Relaxed surfaces of CrWO3 (R-3)

Miller indices refer to the conventional cell with roughly a = 5.1 Å, c = 14.7 Å. A slab's termination, or an adsorbate's site, needn't be the most stable one. Unless it was free, the lattice is the bulk crystal's, which may come from another functional.

A (0001) slab (6 Cr, 18 O and 6 W atoms), relaxed in r2SCAN+U:
30
Lattice="5.0163 0 0 -2.5081 4.3442 0 0 0 29.24" pbc="T T F"
Cr 0 0 7.854
O 3.298 0.056 8.371
O 0.908 1.46 8.371
O 3.319 2.828 8.371
W 0 2.896 9.59
W 2.508 1.448 9.758
O -0.774 1.508 11.01
O 1.589 2.92 11.01
O -0.815 4.261 11.01
Cr 0 0 12.002
Cr 0 2.896 12.306
O 0.742 1.377 13.301
O -1.686 3.013 13.301
O 0.944 4.298 13.301
W 2.508 1.448 14.464
W 0 0 14.775
O 1.766 0.071 15.939
O 4.072 1.494 15.939
O 1.686 2.779 15.939
Cr 0 2.896 16.934
Cr 2.508 1.448 17.238
O 0.815 1.532 18.229
O -1.589 2.872 18.229
O 0.774 4.284 18.229
W 0 0 19.482
W 0 2.896 19.649
O -0.789 1.392 20.869
O 1.697 2.965 20.869
O -0.908 4.332 20.869
Cr 2.508 1.448 21.385

A (10-14) slab (8 Cr, 24 O and 8 W atoms), relaxed in r2SCAN+U:
40
Lattice="5.0163 0 0 0 7.6101 0 0 0 26.1981" pbc="T T F"
O 1.672 7.012 7.826
O 0.75 4.261 8.184
O 4.394 0.472 8.549
Cr 5.015 2.374 8.565
W 0.247 6.009 8.615
Cr 2.585 3.85 9.091
O 1.888 1.975 9.192
W 2.703 0.089 9.312
O 3.422 5.681 9.497
O 4.056 3.001 10.177
O 1.006 6.757 10.374
O 1.739 4.022 11.195
O 3.329 0.067 11.272
W 2.516 2.045 11.285
Cr 2.535 5.775 11.37
W 4.998 3.304 12.046
Cr 0.023 7.109 12.067
O 4.225 5.262 12.173
O 0.745 1.309 12.263
O 1.6 6.243 13.019
O 3.415 2.365 13.182
O 4.271 7.299 13.938
O 0.791 3.347 14.028
Cr 4.993 1.499 14.134
W 0.017 5.304 14.155
Cr 2.481 2.834 14.832
O 1.687 0.931 14.929
W 2.5 6.563 14.916
O 3.277 4.587 15.006
O 4.01 1.851 15.827
O 0.96 5.608 16.025
O 1.594 2.927 16.704
W 2.312 0.909 16.889
O 3.128 6.634 17.009
Cr 2.431 4.758 17.111
W 4.769 2.599 17.586
Cr 0.001 6.235 17.636
O 0.622 0.526 17.652
O 4.266 4.347 18.017
O 3.344 1.596 18.375

A (01-12) slab (6 Cr, 18 O and 6 W atoms), relaxed in r2SCAN+U:
30
Lattice="5.0163 0 0 0 5.7228 0 0 0 24.6942" pbc="T T F"
O 0.688 3.749 7.282
O 1.529 0.942 7.54
Cr 4.832 1.907 7.771
W 2.082 4.812 7.932
O 3.837 0.264 8.474
O 3.294 3.21 8.525
Cr 2.4 1.544 9.27
W 4.953 4.344 9.273
O 0.795 2.489 9.813
O 1.695 5.465 9.85
O 3.262 1.593 11.055
O 4.19 4.596 11.22
Cr 2.507 5.531 11.642
W 4.988 2.647 11.697
O 0.952 0.892 12.344
O 1.555 3.957 12.351
W 2.535 2.201 12.998
Cr 0 5.04 13.052
O 3.333 0.252 13.475
O 4.26 3.255 13.64
O 0.812 5.107 14.845
O 1.712 2.359 14.881
W 2.57 0.505 15.421
Cr 0.106 3.304 15.425
O 4.228 1.639 16.17
O 3.685 4.584 16.221
W 0.424 0.037 16.762
Cr 2.691 2.942 16.924
O 0.978 3.907 17.154
O 1.819 1.099 17.413

A (2-1-16) slab (14 Cr, 42 O and 14 W atoms), relaxed in r2SCAN+U:
70
Lattice="7.6101 0 0 -3.3065 8.0347 0 0 0 28.3262" pbc="T T F"
O -0.814 6.111 7.357
O 4.196 6.526 8.569
Cr 3.682 4.511 8.685
W -0.307 4.848 8.708
O 5.559 3.918 8.796
O 1.666 5.118 8.88
W -1.607 6.981 8.922
Cr 2.305 7.099 9.163
O 0.407 7.802 9.249
O 2.942 2.739 9.301
O 0.023 3.296 10.139
O 1.368 0.435 10.311
Cr -0.467 1.346 10.376
O -1.028 5.727 10.434
W 3.36 1.239 10.454
W 1.96 3.922 10.757
Cr 5.71 3.894 10.78
O 5.259 2.012 10.892
O 2.995 7.616 10.905
O 3.946 4.664 11.015
O 2.458 2.356 12.078
O 0.08 7.931 12.099
O 1.296 5.293 12.271
Cr -0.504 6.049 12.333
W 3.298 6.076 12.367
Cr 1.496 0.6 12.477
W 5.376 0.599 12.517
O -0.261 1.386 12.639
O -1.348 4.234 12.652
O -2.351 6.781 12.685
O 3.33 4.599 13.913
O 4.624 1.934 14
Cr 2.82 2.707 14.011
O 2.344 7.142 13.991
W -0.981 2.715 14.069
O 1.96 0.892 14.336
Cr 1.484 5.327 14.316
W 5.285 5.319 14.257
O -0.32 6.1 14.327
O 0.974 3.435 14.413
O 6.655 1.253 15.641
O 5.652 3.8 15.674
O 4.565 6.648 15.688
W -1.072 7.435 15.81
Cr 2.807 7.434 15.85
W 1.006 1.958 15.96
Cr 4.808 1.985 15.994
O 3.008 2.741 16.056
O 4.224 0.103 16.227
O 1.846 5.678 16.249
O 0.358 3.37 17.311
O 1.308 0.418 17.422
O -0.955 6.022 17.434
Cr -1.406 4.14 17.547
W 2.344 4.112 17.569
O 5.332 2.307 17.893
W 0.944 6.795 17.873
Cr 4.771 6.688 17.951
O 2.935 7.599 18.016
O 4.281 4.738 18.188
O 1.361 5.295 19.026
O 3.897 0.232 19.077
Cr 1.999 0.935 19.164
W 5.91 1.053 19.404
O 2.638 2.916 19.447
O -1.255 4.116 19.531
W 4.611 3.186 19.619
Cr 0.622 3.523 19.641
O 0.108 1.508 19.758
O 5.118 1.923 20.97
